Relaxed structures from a DFT study of an adatom of Sb on free-standing monolayer 2H-WSe2

They can include metastable forms and reference structures, such as a clean host or a free molecule. Learned potentials proposed many of the starting structures, and made any amorphous part.

A slab (SbSe72W36, net moment 3 μB), relaxed in HSE06:
109
Lattice="19.7233 0 0 -9.8616 17.0809 0 0 0 19" pbc="T T F"
Se 3.287 1.898 6.05
Se 6.575 1.898 6.049
Se 9.862 1.898 6.049
Se 13.149 1.898 6.05
Se 1.643 4.745 6.05
Se 4.931 4.745 6.049
Se 8.218 4.745 6.049
Se 11.505 4.745 6.049
Se 14.793 4.745 6.05
Se 3.287 7.592 6.049
Se 6.574 7.592 6.049
Se 9.862 7.592 6.049
Se 13.149 7.592 6.049
Se -4.931 10.439 6.05
Se 1.644 10.439 6.05
Se 4.931 10.439 6.049
Se 8.218 10.439 6.049
Se 11.506 10.439 6.049
Se 6.574 13.285 6.05
Se 9.862 13.285 6.05
Se -1.644 16.132 6.05
Se -0.001 1.898 6.052
Se 16.437 1.898 6.052
Se -1.644 4.744 6.051
Se -3.287 7.591 6.05
Se 0 7.591 6.05
Se -1.644 10.438 6.05
Se -6.575 13.286 6.05
Se -3.287 13.285 6.05
Se 0 13.285 6.05
Se 3.287 13.286 6.05
Se -8.219 16.133 6.052
Se -4.931 16.132 6.05
Se 1.644 16.132 6.05
Se 4.932 16.133 6.052
Se 8.218 16.133 6.052
W 0 0 7.714
W 3.287 0 7.712
W 6.575 0 7.711
W 9.862 0 7.711
W 13.149 0 7.712
W 16.436 0 7.714
W -1.644 2.847 7.714
W 1.645 2.848 7.711
W 4.931 2.847 7.711
W 8.218 2.847 7.711
W 11.505 2.847 7.711
W 14.792 2.847 7.711
W -3.287 5.694 7.712
W 0 5.694 7.712
W 3.287 5.694 7.711
W 6.575 5.694 7.711
W 9.862 5.694 7.711
W 13.149 5.694 7.711
W -4.931 8.541 7.711
W -1.644 8.54 7.712
W 1.644 8.541 7.711
W 4.931 8.541 7.711
W 8.218 8.541 7.711
W 11.505 8.541 7.711
W -6.574 11.387 7.711
W -3.287 11.387 7.712
W 0 11.387 7.712
W 3.287 11.387 7.711
W 6.574 11.387 7.711
W 9.862 11.387 7.711
W -8.218 14.234 7.712
W -4.931 14.234 7.712
W -1.644 14.234 7.712
W 1.644 14.234 7.712
W 4.931 14.234 7.712
W 8.218 14.233 7.711
Se 0.002 1.899 9.374
Se 3.288 1.899 9.373
Se 6.575 1.898 9.372
Se 9.862 1.898 9.372
Se 13.148 1.899 9.373
Se 16.434 1.899 9.374
Se -1.644 4.746 9.375
Se 1.645 4.745 9.373
Se 4.931 4.745 9.372
Se 8.218 4.745 9.372
Se 11.505 4.745 9.372
Se 14.792 4.745 9.373
Se -3.287 7.592 9.373
Se 0 7.592 9.373
Se 3.288 7.592 9.372
Se 6.575 7.592 9.372
Se 9.862 7.592 9.372
Se 13.149 7.592 9.372
Se -4.931 10.438 9.373
Se -1.644 10.438 9.373
Se 1.644 10.438 9.373
Se 4.931 10.438 9.372
Se 8.218 10.438 9.372
Se 11.505 10.438 9.372
Se -6.574 13.285 9.373
Se -3.287 13.285 9.373
Se 0 13.285 9.373
Se 3.287 13.285 9.373
Se 6.575 13.284 9.373
Se 9.861 13.284 9.373
Se -8.217 16.132 9.375
Se -4.931 16.132 9.373
Se -1.644 16.132 9.373
Se 1.643 16.132 9.373
Se 4.93 16.132 9.375
Se 8.218 16.13 9.374
Sb 18.078 0.955 12.951

A slab (SbSe72W36, charge -1, net moment 4 μB), relaxed in HSE06:
109
Lattice="19.7233 0 0 -9.8616 17.0809 0 0 0 19" pbc="T T F"
Se -0.001 1.897 6.084
Se 3.288 1.898 6.081
Se 6.574 1.898 6.08
Se 9.862 1.897 6.08
Se 13.149 1.898 6.081
Se 16.436 1.898 6.084
Se -1.643 4.744 6.083
Se 1.643 4.745 6.081
Se 4.931 4.744 6.08
Se 8.219 4.745 6.08
Se 11.505 4.745 6.08
Se 14.793 4.744 6.081
Se -3.287 7.591 6.081
Se 0 7.59 6.081
Se 3.288 7.592 6.08
Se 6.574 7.592 6.08
Se 9.862 7.591 6.08
Se 13.15 7.592 6.08
Se -4.931 10.438 6.081
Se -1.643 10.438 6.081
Se 1.643 10.438 6.081
Se 4.931 10.438 6.081
Se 8.219 10.439 6.08
Se 11.505 10.439 6.081
Se -6.574 13.286 6.082
Se -3.288 13.285 6.081
Se 0 13.284 6.081
Se 3.288 13.285 6.081
Se 6.574 13.285 6.082
Se 9.862 13.285 6.082
Se -8.22 16.133 6.083
Se -4.931 16.131 6.082
Se -1.643 16.132 6.081
Se 1.644 16.132 6.081
Se 4.931 16.132 6.083
Se 8.218 16.133 6.084
W 0 0 7.743
W 3.287 0 7.741
W 6.575 0 7.739
W 9.861 0 7.739
W 13.149 0 7.741
W 16.435 0 7.743
W -1.644 2.847 7.743
W 1.645 2.848 7.74
W 4.931 2.847 7.739
W 8.218 2.847 7.739
W 11.505 2.847 7.739
W 14.791 2.848 7.74
W -3.287 5.693 7.74
W 0 5.693 7.74
W 3.288 5.694 7.739
W 6.575 5.694 7.738
W 9.862 5.694 7.738
W 13.149 5.694 7.739
W -4.931 8.54 7.739
W -1.643 8.54 7.74
W 1.644 8.54 7.739
W 4.931 8.54 7.739
W 8.218 8.54 7.739
W 11.505 8.54 7.739
W -6.574 11.387 7.739
W -3.287 11.387 7.739
W 0 11.387 7.739
W 3.287 11.387 7.739
W 6.575 11.387 7.739
W 9.862 11.387 7.739
W -8.218 14.234 7.741
W -4.931 14.234 7.74
W -1.644 14.234 7.739
W 1.644 14.234 7.74
W 4.931 14.234 7.741
W 8.218 14.233 7.74
Se 0.002 1.898 9.4
Se 3.289 1.899 9.398
Se 6.575 1.898 9.397
Se 9.861 1.897 9.397
Se 13.148 1.898 9.399
Se 16.434 1.899 9.399
Se -1.643 4.746 9.4
Se 1.645 4.746 9.398
Se 4.932 4.744 9.397
Se 8.219 4.745 9.397
Se 11.504 4.745 9.397
Se 14.791 4.745 9.398
Se -3.288 7.592 9.398
Se 0 7.591 9.398
Se 3.288 7.592 9.397
Se 6.574 7.592 9.397
Se 9.862 7.591 9.397
Se 13.149 7.592 9.397
Se -4.931 10.438 9.398
Se -1.643 10.438 9.398
Se 1.643 10.438 9.398
Se 4.931 10.437 9.398
Se 8.219 10.438 9.398
Se 11.505 10.438 9.398
Se -6.573 13.285 9.398
Se -3.287 13.285 9.398
Se 0 13.284 9.398
Se 3.287 13.284 9.398
Se 6.574 13.284 9.399
Se 9.862 13.283 9.399
Se -8.217 16.132 9.4
Se -4.93 16.131 9.398
Se -1.643 16.132 9.398
Se 1.642 16.132 9.398
Se 4.929 16.13 9.4
Se 8.218 16.13 9.4
Sb 18.083 0.965 12.92

A slab (SbSe72W36, charge +1, net moment 2 μB), relaxed in rev-vdW-DF2:
109
Lattice="19.8263 0 0 -9.9132 17.1701 0 0 0 19" pbc="T T F"
Se 0.006 1.918 6.558
Se 3.308 1.91 6.565
Se 6.61 1.909 6.56
Se 9.912 1.909 6.56
Se 13.214 1.909 6.566
Se 16.515 1.918 6.559
Se -1.652 4.767 6.57
Se 1.656 4.772 6.563
Se 4.959 4.77 6.56
Se 8.261 4.769 6.559
Se 11.564 4.77 6.56
Se 14.866 4.772 6.563
Se -3.305 7.631 6.563
Se 0 7.631 6.563
Se 3.305 7.631 6.562
Se 6.609 7.629 6.56
Se 9.913 7.629 6.56
Se 13.217 7.631 6.562
Se -4.957 10.493 6.563
Se -1.652 10.493 6.564
Se 1.653 10.493 6.563
Se 4.956 10.489 6.564
Se 8.261 10.489 6.565
Se 11.566 10.489 6.563
Se 6.603 13.344 6.559
Se 9.919 13.344 6.559
Se -6.611 13.356 6.571
Se -3.305 13.355 6.563
Se 0.001 13.355 6.564
Se 3.307 13.356 6.571
Se -8.249 16.217 6.558
Se -4.953 16.218 6.563
Se -1.652 16.217 6.562
Se 1.648 16.218 6.564
Se 4.945 16.217 6.559
Se 8.261 16.216 6.607
W 0.049 0.028 8.245
W 3.311 0 8.248
W 6.611 0.003 8.244
W 9.911 0.003 8.245
W 13.211 0 8.249
W 16.473 0.028 8.245
W 1.656 2.868 8.247
W 4.961 2.864 8.244
W 8.261 2.863 8.243
W 11.561 2.864 8.245
W 14.866 2.867 8.248
W 0.004 5.724 8.247
W 3.308 5.724 8.244
W 6.61 5.723 8.243
W 9.912 5.723 8.243
W 13.214 5.724 8.245
W 16.518 5.724 8.247
W -4.957 8.585 8.245
W -1.652 8.584 8.245
W 1.653 8.585 8.245
W 4.958 8.582 8.245
W 8.261 8.58 8.244
W 11.564 8.582 8.245
W -3.305 11.447 8.245
W 0.001 11.447 8.245
W 3.306 11.443 8.247
W 6.606 11.441 8.248
W 9.916 11.441 8.248
W 13.216 11.443 8.247
W -4.954 14.311 8.247
W -1.652 14.309 8.245
W 1.65 14.311 8.248
W 8.261 14.252 8.245
W 18.174 2.853 8.251
W 4.965 14.313 8.252
W 11.557 14.313 8.252
Se 8.261 16.216 9.829
Se 0.011 1.924 9.937
Se 3.313 1.913 9.927
Se 6.612 1.91 9.927
Se 9.91 1.91 9.927
Se 13.209 1.913 9.928
Se 16.512 1.924 9.938
Se -1.652 4.772 9.926
Se 1.658 4.776 9.929
Se 4.96 4.771 9.926
Se 8.261 4.77 9.925
Se 11.562 4.771 9.927
Se 14.864 4.776 9.929
Se -3.305 7.633 9.928
Se 0 7.632 9.928
Se 3.305 7.631 9.926
Se 6.609 7.627 9.927
Se 9.913 7.627 9.927
Se 13.217 7.631 9.927
Se -4.956 10.492 9.928
Se -1.652 10.493 9.926
Se 1.651 10.492 9.928
Se 4.954 10.484 9.93
Se 8.261 10.483 9.928
Se 11.568 10.484 9.929
Se 6.601 13.338 9.938
Se 9.922 13.338 9.938
Se -6.607 13.353 9.926
Se -3.303 13.354 9.928
Se -0.001 13.354 9.928
Se 3.303 13.353 9.927
Se -8.242 16.217 9.938
Se -4.948 16.218 9.929
Se -1.652 16.217 9.927
Se 1.643 16.218 9.93
Se 4.938 16.218 9.938
Sb 8.261 16.214 12.442

A slab (SbSe72W36, net moment 3 μB), relaxed in r2SCAN+rVV10:
109
Lattice="19.7951 0 0 -9.8975 17.143 0 0 0 19" pbc="T T F"
Se -0.001 1.904 6.267
Se 3.301 1.904 6.265
Se 6.599 1.904 6.266
Se 9.897 1.904 6.266
Se 13.195 1.904 6.265
Se 16.497 1.904 6.267
Se -1.649 4.76 6.269
Se 1.65 4.764 6.265
Se 4.949 4.762 6.265
Se 8.248 4.762 6.265
Se 11.547 4.762 6.265
Se 14.847 4.764 6.265
Se -3.298 7.619 6.268
Se 0 7.619 6.268
Se 3.299 7.62 6.265
Se 6.598 7.619 6.265
Se 9.898 7.619 6.265
Se 13.197 7.62 6.266
Se -4.948 10.477 6.267
Se -1.65 10.476 6.268
Se 1.649 10.476 6.267
Se 4.948 10.476 6.266
Se 8.248 10.476 6.265
Se 11.548 10.476 6.266
Se -6.598 13.334 6.268
Se -3.299 13.333 6.268
Se 0 13.333 6.268
Se 3.299 13.334 6.268
Se 6.597 13.333 6.265
Se 9.899 13.333 6.265
Se -8.249 16.192 6.269
Se -4.949 16.19 6.268
Se -1.649 16.19 6.267
Se 1.65 16.19 6.268
Se 4.95 16.191 6.269
Se 8.248 16.192 6.267
W -0.001 0 7.935
W 3.299 0.001 7.932
W 6.599 0 7.932
W 9.898 0 7.932
W 13.197 0.001 7.932
W 16.496 0 7.935
W -1.65 2.856 7.935
W 1.652 2.859 7.927
W 4.949 2.857 7.93
W 8.248 2.857 7.93
W 11.547 2.857 7.93
W 14.844 2.859 7.927
W -3.299 5.713 7.932
W 0 5.713 7.932
W 3.3 5.715 7.93
W 6.599 5.714 7.93
W 9.897 5.714 7.93
W 13.197 5.715 7.93
W -4.949 8.571 7.932
W -1.649 8.571 7.933
W 1.65 8.571 7.932
W 4.949 8.571 7.93
W 8.248 8.571 7.93
W 11.547 8.572 7.93
W -6.598 11.429 7.932
W -3.299 11.429 7.933
W 0 11.429 7.933
W 3.3 11.429 7.932
W 6.598 11.428 7.93
W 9.898 11.428 7.93
W -8.249 14.286 7.932
W -4.949 14.286 7.933
W -1.65 14.286 7.933
W 1.65 14.286 7.933
W 4.95 14.286 7.932
W 8.248 14.283 7.927
Se 0.004 1.907 9.596
Se 3.3 1.906 9.596
Se 6.599 1.906 9.596
Se 9.898 1.906 9.596
Se 13.196 1.906 9.596
Se 16.492 1.907 9.596
Se -1.649 4.762 9.6
Se 1.652 4.762 9.596
Se 4.949 4.762 9.595
Se 8.248 4.762 9.595
Se 11.547 4.762 9.595
Se 14.845 4.762 9.596
Se -3.299 7.619 9.597
Se 0.001 7.619 9.597
Se 3.3 7.619 9.596
Se 6.599 7.619 9.595
Se 9.897 7.619 9.595
Se 13.196 7.619 9.596
Se -4.949 10.476 9.597
Se -1.649 10.476 9.598
Se 1.65 10.476 9.597
Se 4.95 10.476 9.596
Se 8.248 10.476 9.595
Se 11.547 10.476 9.596
Se -6.599 13.333 9.597
Se -3.299 13.334 9.598
Se 0 13.333 9.598
Se 3.3 13.333 9.597
Se 6.599 13.332 9.596
Se 9.897 13.332 9.596
Se -8.248 16.191 9.6
Se -4.949 16.191 9.597
Se -1.649 16.191 9.597
Se 1.65 16.191 9.597
Se 4.949 16.191 9.6
Se 8.248 16.186 9.596
Sb 18.148 0.955 12.735

A slab (SbSe72W36, net moment 3 μB), relaxed in rev-vdW-DF2:
109
Lattice="19.8263 0 0 -9.9132 17.1701 0 0 0 19" pbc="T T F"
Se -0.001 1.907 6.323
Se 3.306 1.907 6.318
Se 6.609 1.907 6.318
Se 9.913 1.907 6.318
Se 13.217 1.907 6.318
Se 16.524 1.907 6.323
Se -1.652 4.767 6.323
Se 1.652 4.771 6.318
Se 4.956 4.769 6.317
Se 8.261 4.769 6.317
Se 11.566 4.769 6.318
Se 14.87 4.771 6.318
Se -3.304 7.63 6.32
Se -0.001 7.63 6.321
Se 3.304 7.632 6.318
Se 6.608 7.631 6.317
Se 9.913 7.631 6.317
Se 13.218 7.631 6.318
Se -4.956 10.493 6.319
Se -1.652 10.492 6.319
Se 1.652 10.493 6.319
Se 4.956 10.493 6.318
Se 8.261 10.493 6.317
Se 11.566 10.493 6.317
Se -6.609 13.355 6.32
Se -3.304 13.355 6.32
Se 0.001 13.355 6.32
Se 3.306 13.356 6.321
Se 6.608 13.355 6.318
Se 9.915 13.354 6.318
Se -8.263 16.218 6.323
Se -4.958 16.216 6.321
Se -1.652 16.216 6.319
Se 1.654 16.216 6.321
Se 4.96 16.218 6.323
Se 8.262 16.218 6.322
W 0 0 8.007
W 3.304 0.001 8.002
W 6.609 0 8
W 9.914 0 8
W 13.219 0.001 8.003
W 16.524 0.001 8.007
W -1.652 2.861 8.007
W 1.657 2.864 7.997
W 4.958 2.861 7.999
W 8.261 2.862 7.999
W 11.565 2.861 7.999
W 14.867 2.864 7.997
W -3.305 5.722 8.003
W 0 5.722 8.002
W 3.305 5.724 7.999
W 6.609 5.723 7.998
W 9.913 5.723 7.998
W 13.217 5.724 7.999
W -4.957 8.585 8
W -1.652 8.585 8.001
W 1.652 8.585 8
W 4.956 8.585 7.998
W 8.261 8.585 7.998
W 11.565 8.585 7.998
W -6.609 11.446 8
W -3.304 11.447 8
W 0 11.447 8.001
W 3.304 11.447 8
W 6.608 11.446 7.999
W 9.914 11.446 7.999
W -8.261 14.308 8.002
W -4.957 14.308 8.001
W -1.652 14.308 8.001
W 1.653 14.309 8.001
W 4.958 14.309 8.003
W 8.261 14.304 7.997
Se 0.005 1.91 9.684
Se 3.306 1.91 9.682
Se 6.61 1.909 9.681
Se 9.913 1.908 9.681
Se 13.216 1.91 9.682
Se 16.518 1.91 9.684
Se -1.652 4.77 9.687
Se 1.655 4.77 9.682
Se 4.958 4.77 9.679
Se 8.261 4.77 9.679
Se 11.564 4.77 9.68
Se 14.867 4.77 9.682
Se -3.305 7.631 9.682
Se 0 7.631 9.682
Se 3.305 7.631 9.68
Se 6.609 7.631 9.679
Se 9.913 7.631 9.679
Se 13.216 7.631 9.681
Se -4.957 10.492 9.681
Se -1.652 10.493 9.682
Se 1.652 10.493 9.681
Se 4.957 10.492 9.68
Se 8.261 10.492 9.679
Se 11.565 10.492 9.681
Se -6.609 13.353 9.682
Se -3.304 13.354 9.682
Se 0 13.355 9.682
Se 3.305 13.354 9.682
Se 6.61 13.352 9.682
Se 9.913 13.352 9.681
Se -8.26 16.216 9.687
Se -4.956 16.217 9.682
Se -1.652 16.217 9.681
Se 1.652 16.217 9.683
Se 4.957 16.216 9.687
Se 8.262 16.211 9.684
Sb 18.173 0.958 12.683

A slab (SbSe72W36, charge -1), relaxed in rev-vdW-DF2:
109
Lattice="19.8263 0 0 -9.9132 17.1701 0 0 0 19" pbc="T T F"
Se 0 1.908 6.619
Se 3.318 1.902 6.578
Se 6.612 1.905 6.612
Se 9.913 1.905 6.62
Se 13.215 1.905 6.612
Se 16.508 1.902 6.578
Se -1.654 4.784 6.578
Se 1.654 4.784 6.578
Se 4.952 4.767 6.614
Se 8.261 4.768 6.614
Se 11.565 4.768 6.614
Se 14.874 4.767 6.614
Se -3.304 7.635 6.612
Se 0 7.628 6.621
Se 3.304 7.635 6.612
Se 6.608 7.632 6.614
Se 9.913 7.631 6.616
Se 13.219 7.632 6.614
Se -4.954 10.494 6.62
Se -1.651 10.494 6.619
Se 1.651 10.494 6.619
Se 4.954 10.494 6.62
Se 8.26 10.493 6.614
Se 11.567 10.493 6.614
Se -6.605 13.353 6.612
Se -3.303 13.355 6.619
Se 0 13.355 6.624
Se 3.303 13.355 6.619
Se 6.605 13.353 6.612
Se 9.913 13.359 6.614
Se -8.249 16.207 6.578
Se -4.96 16.218 6.621
Se -1.652 16.214 6.619
Se 1.652 16.214 6.619
Se 4.96 16.218 6.621
Se 8.249 16.207 6.578
W 3.28 0.014 8.283
W 6.611 0.003 8.297
W 13.215 0.003 8.297
W 16.546 0.014 8.283
W 4.948 2.848 8.285
W 14.878 2.848 8.286
W 1.697 2.887 8.256
W 8.258 2.862 8.296
W 11.568 2.862 8.296
W 18.13 2.887 8.257
W -3.289 5.723 8.286
W 0 5.696 8.283
W 3.288 5.723 8.285
W 6.609 5.724 8.292
W 9.913 5.722 8.295
W 13.217 5.724 8.292
W -4.956 8.582 8.296
W -1.656 8.585 8.297
W 1.656 8.585 8.297
W 4.956 8.582 8.296
W 8.259 8.586 8.295
W 11.567 8.586 8.295
W -6.611 11.449 8.296
W -3.302 11.448 8.301
W 0 11.445 8.303
W 3.302 11.448 8.301
W 6.611 11.449 8.296
W 9.913 11.446 8.292
W -8.254 14.323 8.285
W -4.958 14.305 8.297
W -1.654 14.309 8.303
W 1.654 14.309 8.303
W 4.958 14.305 8.297
W 8.254 14.323 8.286
W 9.913 17.119 8.256
W 0 17.167 8.301
Se 0 1.908 9.923
Se 3.283 1.915 9.98
Se 6.6 1.91 9.976
Se 9.913 1.91 9.976
Se 13.226 1.91 9.976
Se 16.544 1.915 9.98
Se -1.648 4.747 9.98
Se 1.648 4.747 9.98
Se 4.947 4.764 9.964
Se 8.258 4.77 9.976
Se 11.568 4.77 9.976
Se 14.88 4.764 9.964
Se -3.302 7.623 9.976
Se 0 7.611 9.966
Se 3.302 7.623 9.976
Se 6.608 7.628 9.976
Se 9.913 7.631 9.975
Se 13.219 7.628 9.976
Se -4.958 10.492 9.976
Se -1.652 10.489 9.982
Se 1.652 10.489 9.982
Se 4.958 10.492 9.976
Se 8.263 10.495 9.976
Se 11.564 10.495 9.976
Se -6.615 13.361 9.976
Se -3.308 13.357 9.982
Se 0 13.355 9.982
Se 3.308 13.357 9.982
Se 6.615 13.361 9.976
Se 9.913 13.366 9.964
Se -8.278 16.231 9.98
Se -4.974 16.226 9.966
Se -1.656 16.218 9.982
Se 1.656 16.218 9.982
Se 4.974 16.226 9.966
Se 8.278 16.231 9.98
Sb 0 1.908 12.422
